Relaxed structures from a DFT study of interstitial O in amorphous In2O3

They can include metastable forms and reference structures, such as a clean host or a free molecule. Learned potentials proposed many of the starting structures, and made any amorphous part.

A periodic cell (In72O109), relaxed in r2SCAN:
181
Lattice="13.4333 0 0 0 13.4333 0 0 0 13.4333" pbc="T T T"
In 13.077 8.054 0.048
In 9.729 9.981 0.041
O 11.957 0.318 0.191
In 9.895 6.658 0.18
In 2.047 10.763 0.151
O 6.794 3.059 0.272
In 7.538 1.146 0.356
O 1.056 3.979 0.392
O 5.547 7.349 0.371
O 3.942 4.676 0.717
In 12.546 4.77 0.826
In 12.623 11.774 0.944
O 11.14 8.408 1.031
O 3.05 12.384 0.958
O 0.502 9.638 1.131
O 5.993 13.342 1.272
In 2.715 2.896 1.395
In 7.951 4.378 1.378
In 7.252 8.298 1.431
O 6.071 10.083 1.431
O 1.09 1.413 1.487
O 3.429 9.607 1.495
In 10.568 1.035 1.681
O 12.036 2.852 1.713
In 7.501 11.749 1.72
O 8.404 6.533 1.778
O 10.88 5.425 1.927
O 0.084 6.532 1.908
O 8.69 9.896 1.915
O 8.618 0.232 2.149
In 4.863 6.178 2.066
In 1.916 8.266 2.074
O 11.005 11.775 2.34
O 9.188 2.976 2.428
O 0.363 12.164 2.634
In 2.104 13.248 2.628
O 3.571 1.475 2.744
O 6.355 4.88 2.677
O 2.977 6.614 2.801
In 11.562 7.208 2.75
In 4.642 10.524 2.991
In 13.425 2.183 3.242
O 1.795 3.57 3.189
In 5.284 0.367 3.293
O 6.509 2.043 3.273
O 6.314 7.648 3.388
In 10.184 10.107 3.381
O 11.655 0.929 3.534
In 10.748 3.876 3.537
In 1.179 5.563 3.475
O 6.325 11.852 3.532
O 3.611 12.217 3.817
O 10.012 8.013 3.916
In 8.396 1.543 3.955
In 8.2 6.794 4.008
O 1.344 8.83 4.009
In 12.293 12.432 4.074
O 12.732 3.924 4.31
In 6.042 3.742 4.41
O 1.26 0.927 4.483
O 12.53 6.96 4.532
In 2.991 2.367 4.615
O 11.905 10.453 4.57
O 9.614 5.288 4.668
O 4.576 9.531 4.837
O 8.963 10.653 4.911
O 4.139 4.104 5.014
O 9.905 2.557 5.111
In 12.967 8.889 5.221
O 4.625 1.002 5.327
O 7.076 5.413 5.438
O 1.526 5.655 5.433
In 7.265 11.686 5.388
O 7.948 0.18 5.454
In 5.813 8.061 5.634
In 2.655 8.968 5.569
In 10.831 6.62 5.828
O 7.184 2.783 5.899
O 7.953 7.958 5.909
In 3.644 12.442 5.969
O 12.39 13.115 6.162
In 0.248 4.191 6.315
O 6.053 6.03 6.303
O 1.973 2.869 6.406
In 10.979 1.474 6.499
In 8.642 4.069 6.535
In 3.309 5.367 6.473
O 2.364 10.838 6.505
In 0.72 0.821 6.649
O 3.747 7.457 6.63
In 9.291 9.537 6.646
In 6.41 0.965 6.685
O 11.223 8.491 6.693
O 5.576 12.179 6.691
O 0.817 8.627 6.8
O 12.29 5.585 6.994
O 12.775 2.409 7.123
O 2.621 0.269 7.275
O 7.773 10.938 7.297
O 9.518 5.83 7.367
In 3.287 2.171 7.879
O 9.998 3.033 7.875
O 1.558 5.414 7.925
O 6.032 8.409 7.9
In 7.69 6.931 7.978
O 10.377 0.211 8.066
In 0.327 7.03 8.052
O 10.415 10.859 8.07
O 5.313 1.958 8.194
O 3.922 4.432 8.32
In 1.48 10.185 8.308
In 12.014 12.24 8.32
In 6.016 10.702 8.389
O 7.623 0.579 8.516
In 11.038 4.818 8.524
O 7.394 4.775 8.575
O 9.054 8.453 8.57
In 4.079 8.033 8.706
O 0.14 0.271 8.769
In 8.86 12.095 8.751
In 11.142 8.856 8.89
O 4.098 10.104 8.94
O 12.861 10.27 8.939
O 1.916 8.236 9.121
In 5.662 3.921 9.264
In 9.358 1.595 9.38
O 1.956 2.601 9.433
O 12.142 7.003 9.358
O 12.853 4.159 9.508
In 13.034 2.127 9.622
In 2.217 4.743 9.733
O 5.557 12.331 9.78
O 1.823 11.377 9.925
In 6.129 0.889 9.997
O 7.683 10.679 9.967
O 7.591 6.942 10.293
O 10.337 4.976 10.512
O 12.106 12.419 10.549
O 11.121 1.716 10.647
O 3.923 7.036 10.557
In 3.793 11.409 10.611
O 9.007 13.08 10.649
O 4.972 2.477 10.706
O 8.363 2.856 10.731
In 8.209 4.967 10.681
In 8.401 8.838 10.684
In 0.844 12.909 10.845
O 10.502 9.335 10.898
In 12.433 5.576 11.012
O 1.124 5.988 11.109
In 2.002 8.069 11.228
In 12.367 10.449 11.198
In 2.813 1.991 11.287
O 6.083 4.939 11.295
O 3.084 13.341 11.383
O 0.661 1.494 11.506
O 3.127 4.136 11.541
In 5.791 7 11.558
O 0.051 8.794 11.612
O 6.222 9.007 11.617
In 7.063 11.871 11.562
In 10.673 13.278 11.902
In 10.142 3.163 11.993
O 3.082 9.75 12.024
O 6.449 0.443 12.068
O 5.098 11.472 12.376
O 12.122 3.664 12.482
In 5.118 3.574 12.611
O 0.477 11.717 12.606
O 9.001 4.854 12.927
O 11.935 6.375 12.866
O 8.657 8.258 12.911
O 11.222 11.204 12.877
In 2.268 5.427 12.951
O 9.566 1.434 13.18
O 3.774 1.959 13.229
In 4.894 9.508 13.186
O 8.313 11.601 13.199
In 4.475 13.347 13.184
In 13.235 2.002 13.353
O 1.868 7.413 13.373

A periodic cell (In72O109), relaxed in HSE06:
181
Lattice="13.4333 0 0 0 13.4333 0 0 0 13.4333" pbc="T T T"
In 13.1 8.044 0.049
In 9.739 10.02 0.141
O 11.932 0.338 0.171
In 9.911 6.674 0.198
In 2.038 10.762 0.165
In 7.534 1.144 0.326
O 6.801 3.057 0.265
O 1.057 3.971 0.374
O 5.568 7.353 0.392
O 3.928 4.662 0.678
In 12.552 4.77 0.818
In 12.6 11.817 0.924
O 11.176 8.379 1.049
O 3.03 12.392 0.953
O 0.544 9.597 1.138
O 5.989 13.362 1.278
In 2.708 2.873 1.373
In 7.953 4.386 1.362
O 1.083 1.411 1.469
In 7.254 8.303 1.463
O 3.437 9.622 1.512
O 6.064 10.085 1.461
In 10.55 1.131 1.636
O 12.045 2.857 1.688
In 7.476 11.761 1.733
O 8.405 6.527 1.773
O 10.905 5.425 1.936
O 0.108 6.495 1.937
In 4.875 6.145 2.013
O 8.668 9.907 1.962
O 8.627 0.252 2.126
In 1.942 8.273 2.081
O 11.012 11.67 2.324
O 9.196 2.998 2.422
O 6.332 4.849 2.649
O 0.344 12.182 2.608
In 2.096 13.244 2.626
O 3.561 1.465 2.74
O 3.022 6.624 2.768
In 11.591 7.192 2.765
In 4.646 10.521 3.018
In 13.407 2.162 3.216
O 1.8 3.554 3.16
In 5.276 0.378 3.303
O 6.509 2.043 3.324
In 1.284 5.549 3.427
O 6.371 7.65 3.403
In 10.172 10.088 3.433
O 11.64 0.898 3.454
In 10.739 3.889 3.548
O 6.321 11.872 3.548
O 3.6 12.207 3.824
In 8.403 1.523 3.923
O 10.02 8.011 3.893
In 8.233 6.811 4.017
O 1.369 8.797 4.028
In 12.265 12.421 4.04
O 12.699 3.852 4.313
In 6.037 3.756 4.417
O 1.246 0.94 4.457
In 2.979 2.362 4.605
O 12.5 6.985 4.566
O 11.915 10.458 4.596
O 9.637 5.3 4.686
O 4.577 9.483 4.827
O 8.952 10.665 4.947
O 4.131 4.093 5.018
O 9.881 2.532 5.097
In 12.979 8.894 5.22
O 4.61 1 5.327
O 7.912 0.212 5.45
O 7.087 5.426 5.403
O 1.519 5.615 5.394
In 7.267 11.716 5.408
In 5.837 8.048 5.63
In 2.667 8.947 5.59
In 10.831 6.628 5.863
O 7.971 7.962 5.923
O 7.138 2.834 5.958
In 3.64 12.434 5.97
O 12.359 13.144 6.122
In 0.219 4.187 6.268
O 6.094 6.027 6.261
O 1.959 2.871 6.389
In 10.966 1.481 6.503
In 8.645 4.076 6.514
In 3.28 5.346 6.475
O 2.413 10.799 6.543
In 0.683 0.828 6.619
O 3.734 7.426 6.645
In 6.395 0.998 6.688
O 11.197 8.504 6.697
In 9.269 9.55 6.678
O 5.566 12.176 6.689
O 0.805 8.623 6.807
O 12.278 5.564 7.004
O 12.759 2.414 7.101
O 2.577 0.268 7.218
O 7.763 10.966 7.322
O 9.507 5.81 7.379
In 3.261 2.147 7.851
O 9.98 3.031 7.863
O 1.543 5.409 7.905
O 6.029 8.392 7.882
In 7.695 6.943 7.992
O 10.365 0.22 8.065
In 0.344 7.031 8.058
O 10.404 10.879 8.081
O 5.27 1.933 8.206
O 3.892 4.412 8.318
In 1.466 10.184 8.318
In 11.997 12.253 8.328
In 6.019 10.71 8.402
O 7.607 0.594 8.533
In 11.038 4.782 8.52
O 7.344 4.82 8.616
O 9.052 8.457 8.579
O 0.11 0.273 8.749
In 4.085 8.035 8.703
In 8.856 12.099 8.777
In 11.152 8.86 8.863
O 12.86 10.296 8.923
O 4.146 10.087 8.991
O 1.925 8.251 9.127
In 5.628 3.928 9.268
O 12.172 7.024 9.349
In 9.347 1.598 9.379
O 1.958 2.557 9.424
O 12.853 4.138 9.526
In 13.03 2.107 9.63
In 2.152 4.687 9.703
O 5.559 12.317 9.798
O 1.847 11.403 9.905
In 6.107 0.869 9.995
O 7.696 10.678 10
O 7.615 6.969 10.335
O 10.344 4.996 10.492
O 11.12 1.722 10.633
O 3.955 7.098 10.572
In 3.795 11.401 10.628
O 12.123 12.41 10.56
O 9.029 13.092 10.647
O 5.002 2.481 10.712
O 8.402 2.892 10.721
In 8.203 4.986 10.68
In 8.449 8.85 10.713
O 10.541 9.323 10.842
In 0.843 12.89 10.855
In 12.428 5.6 10.992
O 1.125 5.982 11.071
In 2.017 8.071 11.232
In 12.346 10.434 11.198
In 2.825 1.977 11.276
O 6.074 4.963 11.313
O 3.096 13.342 11.387
O 0.666 1.472 11.5
O 3.103 4.113 11.5
In 5.81 7.029 11.567
O 0.077 8.822 11.635
In 7.047 11.843 11.59
O 6.256 9.019 11.696
In 10.688 13.301 11.878
In 10.15 3.188 11.974
O 6.456 0.421 12.06
O 3.08 9.755 12.052
O 5.088 11.476 12.393
O 12.119 3.66 12.482
In 5.127 3.574 12.604
O 0.475 11.721 12.625
O 9.02 4.877 12.928
In 2.256 5.4 12.906
O 11.958 6.371 12.862
O 8.727 8.301 12.931
O 11.21 11.197 12.867
O 9.555 1.466 13.158
O 3.782 1.958 13.216
In 4.894 9.52 13.214
O 8.29 11.597 13.23
In 4.467 13.343 13.197
In 13.237 2.007 13.336
O 1.87 7.374 13.354

A periodic cell (In72O109, charge -1, net moment 1 μB), relaxed in r2SCAN:
181
Lattice="13.4333 0 0 0 13.4333 0 0 0 13.4333" pbc="T T T"
O 1.725 7.437 0.03
In 13.057 8.115 0.086
O 12.003 0.348 0.179
In 9.929 6.709 0.224
In 9.786 10.083 0.169
In 2.076 10.798 0.17
In 7.607 1.124 0.321
O 6.87 3.029 0.323
O 1.144 4.07 0.359
O 5.67 7.414 0.433
O 4.009 4.674 0.68
In 12.621 4.81 0.848
In 12.67 11.807 0.935
O 3.077 12.425 0.934
O 11.168 8.437 1.124
O 0.504 9.713 1.142
O 6.029 13.389 1.278
O 1.148 1.431 1.44
In 2.745 2.926 1.354
In 8.021 4.398 1.359
O 6.096 10.123 1.445
In 7.32 8.342 1.489
O 3.453 9.626 1.5
In 10.603 1.142 1.649
O 12.11 2.871 1.654
In 7.508 11.785 1.746
O 8.466 6.54 1.793
O 10.934 5.409 1.986
In 4.939 6.193 2.018
O 0.103 6.535 2.002
O 8.698 9.946 1.988
O 8.662 0.263 2.136
In 1.928 8.292 2.06
O 11.054 11.642 2.316
O 9.251 2.996 2.392
O 0.414 12.169 2.621
In 2.148 13.263 2.616
O 3.606 1.486 2.709
O 6.435 4.92 2.663
O 3.072 6.656 2.775
In 11.602 7.185 2.822
In 4.694 10.498 3.025
In 0.019 2.167 3.193
O 1.82 3.562 3.159
In 5.329 0.42 3.298
O 11.747 0.864 3.404
O 6.504 2.139 3.357
In 1.345 5.566 3.416
O 6.403 7.676 3.378
In 10.229 10.047 3.435
O 6.348 11.89 3.55
In 10.743 3.895 3.6
O 3.63 12.188 3.805
In 8.397 1.572 3.925
O 10.005 7.968 3.943
In 8.198 6.689 4.046
O 1.385 8.78 4.023
In 12.314 12.398 4.043
O 12.719 3.839 4.319
O 1.291 0.931 4.436
In 6.091 3.917 4.476
In 3.023 2.356 4.587
O 12.493 6.965 4.638
O 11.966 10.43 4.614
O 9.59 5.239 4.806
O 4.681 9.41 4.813
O 9.039 10.717 4.947
O 9.989 2.418 4.984
O 4.119 4.128 4.952
O 4.626 0.987 5.312
In 13.033 8.868 5.272
O 7.914 0.221 5.441
O 1.481 5.66 5.396
In 7.298 11.699 5.399
O 6.801 5.7 5.51
In 2.769 8.884 5.527
In 5.932 7.83 5.576
O 7.202 2.882 5.94
In 10.776 6.667 5.899
In 3.673 12.419 5.943
O 8.098 7.943 5.968
O 12.384 13.138 6.117
In 0.193 4.188 6.244
O 1.928 2.863 6.353
In 10.941 1.499 6.509
In 3.212 5.256 6.468
O 3.889 7.289 6.498
O 2.513 10.727 6.524
In 0.698 0.85 6.589
In 6.428 1.014 6.677
In 8.395 4.303 6.732
In 9.34 9.585 6.678
O 5.593 12.124 6.671
O 11.276 8.52 6.753
O 0.926 8.577 6.824
O 12.273 5.574 7.017
O 2.574 0.224 7.18
O 12.738 2.427 7.177
O 7.836 10.997 7.322
O 9.535 5.898 7.516
O 6.106 8.373 7.739
In 3.287 2.104 7.827
O 9.913 3.087 7.837
O 1.542 5.423 7.894
O 10.429 0.246 8.095
In 0.333 7.034 8.077
In 7.781 7.064 8.123
O 10.475 10.903 8.092
O 5.235 1.708 8.186
O 3.837 4.191 8.177
In 1.566 10.146 8.31
In 12.072 12.251 8.29
In 6.069 10.746 8.375
O 7.679 0.61 8.526
In 11.087 4.749 8.523
O 7.241 4.924 8.613
In 4.17 7.991 8.557
O 9.103 8.582 8.642
O 0.185 0.237 8.721
In 8.913 12.134 8.782
In 11.197 8.892 8.925
O 12.945 10.273 8.93
O 4.238 10.022 9.01
O 2.076 8.193 9.166
In 9.376 1.631 9.383
O 1.913 2.462 9.375
O 12.179 7.033 9.385
In 5.385 4.393 9.502
In 13.056 2.078 9.59
O 12.978 4.155 9.557
In 1.906 4.586 9.7
O 4.724 6.446 9.776
O 5.616 12.35 9.791
O 1.926 11.388 9.882
In 6.126 0.967 9.951
O 7.743 10.716 9.995
O 7.757 6.982 10.395
O 10.406 4.964 10.495
O 12.159 12.454 10.528
O 11.169 1.754 10.624
In 3.874 11.4 10.623
O 5.039 2.607 10.68
In 8.256 4.976 10.701
O 9.055 13.117 10.678
O 8.446 2.896 10.757
In 8.474 8.914 10.791
In 0.921 12.909 10.81
O 10.579 9.366 10.919
In 12.434 5.617 11.047
O 1.091 6.041 11.085
In 2.873 1.998 11.241
In 12.399 10.502 11.207
In 1.959 8.137 11.282
O 3.063 4.111 11.398
O 3.148 13.356 11.356
O 0.7 1.482 11.493
O 6.234 4.963 11.512
In 5.861 7.021 11.589
O 0.026 8.823 11.627
O 6.257 9.027 11.615
In 7.104 11.933 11.558
O 3.711 6.971 11.785
In 10.74 13.315 11.894
O 6.46 0.502 12.042
In 10.215 3.2 11.998
O 3.101 9.807 12.041
O 5.159 11.487 12.396
O 12.187 3.724 12.474
O 0.517 11.731 12.571
In 5.209 3.532 12.661
In 2.397 5.509 12.845
O 9.085 4.889 12.932
O 11.939 6.417 12.913
O 11.251 11.258 12.871
O 8.735 8.36 12.98
O 9.624 1.466 13.155
O 3.817 1.974 13.2
In 4.93 9.506 13.197
O 8.335 11.669 13.231
In 4.518 13.364 13.181
In 13.29 2.038 13.323

A periodic cell (In72O109, charge -1, net moment 1 μB), relaxed in HSE06:
181
Lattice="13.4333 0 0 0 13.4333 0 0 0 13.4333" pbc="T T T"
O 1.72 7.404 0.037
O 11.988 0.368 0.143
In 13.065 8.111 0.084
In 9.938 6.771 0.247
In 2.058 10.789 0.174
In 7.608 1.1 0.289
O 6.898 3.021 0.303
O 1.14 4.044 0.339
In 9.846 10.228 0.401
O 5.675 7.414 0.465
O 4.001 4.654 0.656
In 12.621 4.806 0.849
In 12.642 11.836 0.875
O 3.045 12.428 0.922
O 0.525 9.684 1.14
O 11.211 8.382 1.168
In 2.734 2.902 1.331
In 8.032 4.41 1.337
O 6.009 13.421 1.29
O 1.141 1.419 1.413
In 7.304 8.353 1.52
O 3.431 9.636 1.516
O 6.048 10.127 1.485
In 10.582 1.214 1.59
O 12.113 2.854 1.626
O 8.464 6.547 1.787
In 7.438 11.789 1.774
O 10.955 5.391 2.013
In 4.953 6.157 1.997
O 0.134 6.467 2.044
O 8.67 0.268 2.116
In 1.931 8.282 2.058
O 8.599 9.943 2.103
O 10.966 11.341 2.066
O 9.252 3.009 2.378
O 6.429 4.886 2.641
O 0.374 12.166 2.571
In 2.127 13.251 2.603
O 3.587 1.472 2.701
O 3.105 6.659 2.753
In 11.639 7.151 2.841
O 1.796 3.536 3.132
In 4.659 10.507 3.051
In 13.418 2.131 3.153
In 5.319 0.444 3.314
O 11.734 0.75 3.283
O 6.518 2.138 3.419
In 1.441 5.545 3.407
O 6.437 7.652 3.405
In 10.186 10.015 3.501
In 10.705 3.902 3.618
O 6.315 11.92 3.578
O 3.579 12.175 3.816
In 8.407 1.519 3.882
O 10.024 7.949 3.947
O 1.393 8.763 4.028
In 8.225 6.704 4.062
In 12.388 12.408 4.074
O 12.662 3.738 4.325
O 1.24 0.917 4.398
In 6.092 3.925 4.485
In 3.001 2.348 4.566
O 11.982 10.46 4.56
O 12.488 6.991 4.671
O 9.605 5.252 4.827
O 4.662 9.363 4.785
O 9.995 2.339 4.929
O 4.098 4.134 4.869
O 9.04 10.757 5.003
O 4.606 0.988 5.306
In 13.034 8.892 5.258
O 7.85 0.249 5.445
O 1.484 5.603 5.397
In 7.283 11.722 5.428
O 6.824 5.699 5.501
In 2.769 8.875 5.533
In 5.942 7.827 5.574
In 10.788 6.678 5.919
O 7.125 2.943 6.045
O 8.093 7.967 5.98
In 3.659 12.413 5.95
O 12.38 13.15 6.102
In 0.167 4.153 6.179
O 1.906 2.849 6.323
In 10.906 1.536 6.53
In 3.242 5.226 6.451
O 3.885 7.275 6.494
O 2.531 10.697 6.55
In 0.668 0.865 6.573
O 5.554 12.016 6.645
In 6.412 1.063 6.695
O 11.258 8.558 6.716
In 9.31 9.612 6.722
In 8.329 4.369 6.789
O 0.911 8.573 6.812
O 12.304 5.548 7.019
O 2.525 0.228 7.113
O 12.714 2.436 7.166
O 7.826 11.037 7.375
O 9.546 5.921 7.521
O 6.099 8.361 7.731
In 3.27 2.093 7.798
O 9.889 3.114 7.827
O 4.043 4.091 8.001
O 1.677 5.446 7.95
In 0.393 6.998 8.037
O 10.42 0.274 8.092
O 10.474 10.938 8.104
O 5.097 1.381 8.206
In 7.793 7.117 8.165
In 1.562 10.147 8.318
In 12.062 12.28 8.292
In 6.054 10.735 8.376
In 11.086 4.746 8.507
In 4.162 7.978 8.544
O 7.663 0.653 8.552
O 9.131 8.599 8.644
O 0.175 0.262 8.699
O 7.24 5.01 8.658
In 8.912 12.141 8.83
In 11.246 8.893 8.863
O 12.958 10.31 8.891
O 4.272 9.983 9.061
O 2.078 8.211 9.171
O 12.245 7.045 9.335
In 9.362 1.648 9.392
O 1.934 2.48 9.357
In 5.355 4.465 9.519
In 13.05 2.068 9.594
O 12.982 4.151 9.578
In 1.779 4.566 9.753
O 4.715 6.478 9.802
O 5.656 12.272 9.842
O 1.954 11.411 9.866
In 6.093 0.91 9.965
O 7.82 10.703 10.081
O 10.424 5.01 10.468
O 7.795 7.042 10.454
O 12.203 12.463 10.509
O 11.175 1.777 10.607
O 5.08 2.636 10.649
In 3.878 11.376 10.643
O 8.496 2.966 10.749
In 8.265 5.028 10.729
O 9.085 13.167 10.666
O 10.687 9.292 10.836
In 0.939 12.906 10.809
In 8.601 8.937 10.86
In 12.404 5.676 11.032
O 1.06 6.05 11.115
In 2.908 2.005 11.206
In 12.392 10.499 11.177
In 1.952 8.134 11.285
O 3.175 13.373 11.339
O 3.041 4.118 11.362
O 0.72 1.482 11.471
O 6.233 5.005 11.528
In 5.876 7.066 11.59
In 7.066 11.859 11.616
O 0.055 8.86 11.653
O 6.253 9.052 11.709
O 3.709 6.971 11.798
In 10.767 13.329 11.853
O 6.454 0.463 12.038
In 10.225 3.228 11.987
O 3.086 9.795 12.06
O 5.117 11.487 12.436
O 12.181 3.727 12.478
O 0.522 11.742 12.572
In 5.239 3.532 12.652
In 2.383 5.487 12.844
O 11.218 11.288 12.769
O 9.108 4.942 12.93
O 11.945 6.417 12.921
O 8.845 8.492 13.032
O 9.612 1.496 13.128
O 3.831 1.986 13.173
In 4.901 9.507 13.243
In 4.498 13.368 13.193
In 13.297 2.043 13.294
O 8.299 11.708 13.299

A periodic cell (In72O109, charge -2), relaxed in r2SCAN:
181
Lattice="13.4333 0 0 0 13.4333 0 0 0 13.4333" pbc="T T T"
In 12.975 8.194 0.036
O 1.531 7.458 0.097
In 9.765 10.071 0.112
O 12.004 0.359 0.179
In 9.939 6.69 0.224
In 2.046 10.821 0.178
In 7.599 1.126 0.288
O 6.854 3.033 0.311
O 1.193 4.12 0.38
O 5.732 7.368 0.501
O 4.051 4.66 0.78
In 12.667 4.84 0.852
In 12.655 11.803 0.94
O 3.066 12.43 0.945
O 11.14 8.434 1.133
O 0.423 9.787 1.135
O 6.024 13.39 1.266
O 1.156 1.445 1.436
In 2.766 2.934 1.361
In 8.013 4.393 1.358
O 6.049 10.094 1.407
In 7.32 8.335 1.484
O 3.39 9.6 1.485
In 10.596 1.15 1.632
O 12.122 2.881 1.646
In 7.465 11.758 1.71
O 8.487 6.541 1.803
O 10.942 5.402 1.971
O 8.691 9.943 1.955
O 8.654 0.251 2.104
In 4.966 6.197 2.072
O 0.093 6.493 2.09
In 1.841 8.289 2.063
O 11.036 11.667 2.329
O 9.255 2.979 2.383
O 0.382 12.22 2.629
In 2.141 13.27 2.622
O 3.607 1.479 2.715
O 6.494 4.933 2.719
O 3.064 6.678 2.771
In 11.601 7.171 2.834
In 4.662 10.483 2.987
In 0.012 2.169 3.192
O 1.809 3.538 3.177
In 5.328 0.408 3.291
O 11.7 0.897 3.428
O 6.51 2.128 3.378
In 1.385 5.545 3.438
O 6.411 7.678 3.407
In 10.216 10.046 3.416
O 6.335 11.872 3.53
In 10.739 3.883 3.587
O 3.613 12.172 3.798
In 8.404 1.527 3.894
O 10.001 7.971 3.94
In 8.201 6.674 4.043
O 1.358 8.815 4.026
In 12.278 12.413 4.045
O 12.694 3.82 4.338
O 1.278 0.932 4.434
In 6.101 3.903 4.504
In 3.028 2.344 4.596
O 11.951 10.436 4.607
O 12.492 6.995 4.658
O 9.612 5.241 4.798
O 4.668 9.412 4.79
O 4.106 4.151 4.864
O 9.029 10.71 4.938
O 9.913 2.452 5.021
O 4.62 0.961 5.303
In 13.025 8.893 5.307
O 7.886 0.201 5.423
O 1.472 5.649 5.426
In 7.276 11.671 5.389
O 6.827 5.693 5.529
In 2.763 8.88 5.514
In 5.93 7.835 5.566
In 10.806 6.673 5.904
In 3.66 12.402 5.942
O 7.129 2.883 6.025
O 8.097 7.957 5.972
O 12.369 13.135 6.126
In 0.186 4.177 6.255
O 1.935 2.864 6.354
In 3.236 5.231 6.438
In 10.927 1.522 6.514
O 3.895 7.277 6.454
O 2.499 10.714 6.521
In 0.679 0.853 6.572
In 6.413 0.985 6.682
In 8.457 4.263 6.682
In 9.353 9.597 6.684
O 5.576 12.066 6.661
O 0.936 8.548 6.837
O 11.278 8.54 6.762
O 12.311 5.593 7.039
O 12.738 2.427 7.138
O 2.542 0.213 7.163
O 7.831 10.989 7.327
O 9.567 5.898 7.478
O 6.095 8.342 7.745
O 9.927 3.089 7.843
In 3.237 2.078 7.869
O 3.991 4.091 8.039
O 1.671 5.427 7.957
O 10.416 0.254 8.087
In 0.376 6.978 8.101
In 7.805 7.047 8.068
O 10.476 10.917 8.103
O 5.156 1.527 8.193
In 1.572 10.117 8.321
In 12.072 12.289 8.3
In 6.059 10.683 8.372
O 7.671 0.607 8.533
In 11.062 4.781 8.55
In 4.154 7.923 8.538
O 7.348 4.892 8.569
O 9.124 8.56 8.64
O 0.195 0.322 8.744
In 8.902 12.127 8.798
In 11.214 8.899 8.938
O 12.949 10.311 8.915
O 4.227 9.961 9.015
O 2.077 8.181 9.197
In 9.379 1.631 9.397
O 1.985 2.673 9.449
In 5.538 4.296 9.385
O 12.221 7.06 9.406
O 12.864 4.195 9.508
In 13.129 2.178 9.617
O 4.489 6.213 9.64
In 2.45 4.852 9.744
O 1.947 11.46 9.803
O 5.617 12.278 9.798
In 6.097 0.9 9.954
O 7.748 10.682 10.004
O 7.657 6.975 10.307
O 10.401 5.042 10.538
O 12.165 12.477 10.516
O 11.194 1.774 10.63
O 5.067 2.596 10.638
In 3.857 11.374 10.623
In 8.274 5.02 10.733
O 9.071 13.13 10.669
O 8.474 2.929 10.753
In 8.443 8.859 10.776
In 0.935 12.936 10.793
O 10.568 9.379 10.928
In 12.532 5.612 11.04
O 1.209 6.025 11.089
In 12.399 10.531 11.194
In 2.883 2.045 11.27
In 1.99 8.125 11.337
O 3.17 13.384 11.332
O 6.24 4.956 11.448
In 5.662 6.96 11.433
O 0.73 1.509 11.499
O 3.224 4.16 11.568
O 0.034 8.852 11.584
O 6.191 8.95 11.575
In 7.04 11.849 11.571
In 10.752 13.346 11.881
O 6.454 0.449 12.032
In 10.247 3.231 11.98
O 3.025 9.876 12.024
O 3.721 7.19 12.144
O 5.121 11.422 12.419
O 12.228 3.738 12.475
In 5.193 3.569 12.639
O 0.509 11.772 12.551
O 9.08 4.881 12.946
O 11.952 6.421 12.895
O 8.742 8.333 12.942
O 11.244 11.267 12.869
In 2.48 5.617 12.963
O 9.623 1.487 13.142
O 3.84 1.964 13.208
In 4.834 9.335 13.17
O 8.315 11.647 13.21
In 4.508 13.337 13.167
In 13.298 2.047 13.328
